Relaxed structures from a DFT study of the aqueous oxidation of the In-As bond of InCl2(H2O)-AsH2 (a cluster model of InAs) by H2O2; 3 further explicit waters, multistep oxidation

They can include metastable forms and fragments. Learned potentials proposed many of the starting structures.

The reactants' complex (1 As, 2 Cl, 12 H, 1 In and 6 O atoms, singlet), relaxed in B3LYP-D4 in a continuum of water:
22
pbc="F F F"
O -0.467 0.648 1.301
In -0.039 2.175 -0.252
Cl 1.101 3.723 1.247
Cl 1.909 0.964 -1.286
As -2.027 2.548 -1.864
O 1.731 -0.588 2.309
O 2.891 -0.37 1.487
O 0.691 -2.865 1.445
O -0.63 -0.871 -2.44
O -1.333 -1.568 0.092
H 0.356 0.3 1.738
H -0.889 -0.158 0.887
H -2.733 3.468 -0.871
H -1.302 3.71 -2.539
H 1.411 -1.497 2.016
H 2.524 0.04 0.67
H 1.255 -3.348 0.822
H -0.05 -2.505 0.902
H -1.221 -0.136 -2.677
H 0.223 -0.433 -2.257
H -2.255 -1.864 0.136
H -1.145 -1.374 -0.864

The products' complex (1 As, 2 Cl, 12 H, 1 In and 6 O atoms, singlet), relaxed in B3LYP-D4 in a continuum of water:
22
pbc="F F F"
O -1.377 1.453 -0.508
In -1.406 -0.687 -0.69
Cl -1.669 -1.16 -3.021
Cl -3.259 -1.409 0.644
As 0.906 -3.079 0.149
O 0.407 -1.314 0.051
O 0.744 2.323 -1.769
O 2.305 0.243 -1.034
O 0.744 -0.05 2.403
O -0.946 2.022 2.008
H -0.589 1.838 -1.015
H -1.253 1.719 0.461
H 0.41 -3.51 -1.237
H -0.368 -3.61 0.819
H 1.63 -0.378 -0.642
H 0.623 2.325 -2.731
H 2.705 -0.25 -1.767
H 1.37 1.573 -1.581
H 0.474 -0.663 3.103
H 0.634 -0.561 1.555
H -1.737 1.911 2.557
H -0.348 1.262 2.246

An intermediate (1 As, 2 Cl, 12 H, 1 In and 6 O atoms, singlet), relaxed in B3LYP-D4 in a continuum of water:
22
pbc="F F F"
O -0.099 1.823 -0.291
In 0.746 0.339 -1.525
Cl 2.982 0.571 -2.447
Cl -0.522 1.113 -3.559
As -0.563 -2.009 -1.432
O -0.1 -1.406 2.075
O -2.199 -1.78 -0.749
O -1.908 0.315 0.943
O 1.77 -0.338 0.449
O 1.853 2.219 1.492
H -0.499 2.521 -0.832
H 2.54 2.805 1.14
H -0.92 -2.673 -2.73
H 0.001 -3.145 -0.619
H -0.839 -0.821 1.781
H -2.177 -1 -0.132
H -0.355 -2.295 1.783
H -2.636 0.81 1.346
H 2.004 0.498 0.922
H 1.109 -0.787 1.045
H -1.298 0.982 0.509
H 1.108 2.26 0.832

An intermediate (1 As, 2 Cl, 12 H, 1 In and 6 O atoms, singlet), relaxed in B3LYP-D4 in a continuum of water:
22
pbc="F F F"
O 1.446 0.42 -2.402
In 0.153 1.432 -0.743
Cl -0.012 3.447 -2.066
Cl 2.111 1.47 0.728
As -1.381 -0.694 -0.795
O -0.531 -2.08 -0.225
O -1.375 0.521 2.812
O -1.17 2.356 0.917
O 1.77 -2.061 -1.527
O 0.559 -1.245 2.065
H 2.308 0.841 -2.548
H 1.638 -0.529 -2.125
H -1.91 -1.012 -2.172
H -2.633 -0.541 0.03
H -0.696 -0.166 2.572
H -2.228 0.062 2.769
H -0.81 3.164 1.319
H -1.275 1.692 1.666
H 1.731 -2.725 -2.231
H 0.895 -2.142 -1.033
H 0.179 -1.607 1.211
H 1.232 -0.604 1.778

A reactant or product on its own (1 As, 2 Cl, 4 H, 1 In and 2 O atoms, singlet), relaxed in B3LYP-D4 in a continuum of water:
10
pbc="F F F"
O -2.553 -1.209 0.031
In -0.523 -1.039 0.003
Cl 0.736 -1.642 1.949
Cl 0.442 -1.918 -2.004
O -0.142 1.097 -0.099
As 1.537 1.979 -0.254
H -0.838 1.614 -0.54
H -2.866 -1.122 0.946
H 2.034 1.374 1.052
H 2.173 0.866 -1.083
